Relaxed structures: Fm-3m Pd(100) on I41/a BaWO4(001)

4 cells of Pd(100) on 1 of BaWO4(001), with [01-1] along [100]; the film is strained by +1.8% and +1.8% in the plane and −2.8% along its normal. The learned potential PET-MAD placed the film on the substrate, for up to three pairs of terminations. DFT then relaxed up to 6 Å on each side of the interface, with the rest of the substrate held and the rest of the film rigid, and the same atoms of each slab alone.

The interface (Ba6O24Pd24W6), relaxed in r2SCAN+rVV10:
60
Lattice="5.609 0 0 0 5.609 0 0 0 43.2" pbc="T T F"
O 4.385 2.014 7.112
O 1.208 3.602 7.111
Ba 2.805 5.607 8.031
W 5.605 2.802 8.116
O 0.81 1.493 9.051
O 4.795 4.106 9.062
O 3.533 1.507 10.187
O 2.076 4.098 10.185
Ba 0.001 0 11.173
W 2.805 2.803 11.175
O 1.509 2.088 12.173
O 4.1 3.521 12.173
O 4.1 0.717 13.313
O 1.509 4.892 13.313
W 2.804 0 14.313
Ba 0 2.804 14.313
O 2.088 1.295 15.313
O 3.521 4.314 15.313
O 4.892 1.295 16.453
O 0.717 4.314 16.453
W 0 0 17.453
Ba 2.804 2.804 17.453
O 1.295 0.717 18.453
O 4.314 4.892 18.453
O 4.314 2.088 19.593
O 1.295 3.521 19.593
Ba 2.805 0 20.575
W 0 2.804 20.594
O 0.727 1.518 21.594
O 4.887 4.092 21.595
O 3.563 1.5 22.682
O 2.055 4.116 22.688
W 2.81 2.806 23.642
Ba 0.003 0.002 23.779
O 1.509 2.074 24.619
O 4.112 3.534 24.622
Pd 1.414 1.366 26.68
Pd 4.214 4.259 26.68
Pd 4.215 1.401 26.759
Pd 1.414 4.223 26.76
Pd 0.01 0.008 28.616
Pd 2.814 0.008 28.622
Pd 0.01 2.813 28.617
Pd 2.814 2.813 28.631
Pd 1.411 1.408 30.508
Pd 4.219 1.409 30.491
Pd 1.411 4.217 30.491
Pd 4.218 4.218 30.508
Pd 0.01 0.008 32.37
Pd 2.815 0.008 32.37
Pd 0.01 2.813 32.37
Pd 2.815 2.813 32.37
Pd 1.413 1.411 34.245
Pd 4.217 1.411 34.245
Pd 1.413 4.215 34.245
Pd 4.217 4.215 34.245
Pd 0.011 0.009 36.108
Pd 2.816 0.009 36.108
Pd 0.011 2.814 36.108
Pd 2.816 2.814 36.108

The strained slab of Fm-3m Pd(100) alone (Pd24), relaxed in r2SCAN+rVV10:
24
Lattice="5.609 0 0 0 5.609 0 0 0 22.4" pbc="T T F"
Pd 1.418 1.417 6.525
Pd 4.222 1.418 6.524
Pd 1.417 4.222 6.525
Pd 4.222 4.222 6.524
Pd 0.013 0.013 8.389
Pd 2.818 0.013 8.389
Pd 0.013 2.818 8.389
Pd 2.817 2.818 8.389
Pd 1.414 1.414 10.263
Pd 4.217 1.414 10.264
Pd 1.413 4.219 10.263
Pd 4.219 4.219 10.264
Pd 0.011 0.01 12.138
Pd 2.816 0.01 12.138
Pd 0.011 2.814 12.138
Pd 2.816 2.814 12.138
Pd 1.413 1.413 14.012
Pd 4.218 1.413 14.012
Pd 1.413 4.217 14.012
Pd 4.218 4.217 14.012
Pd 0.012 0.011 15.876
Pd 2.817 0.011 15.876
Pd 0.012 2.816 15.876
Pd 2.817 2.816 15.876
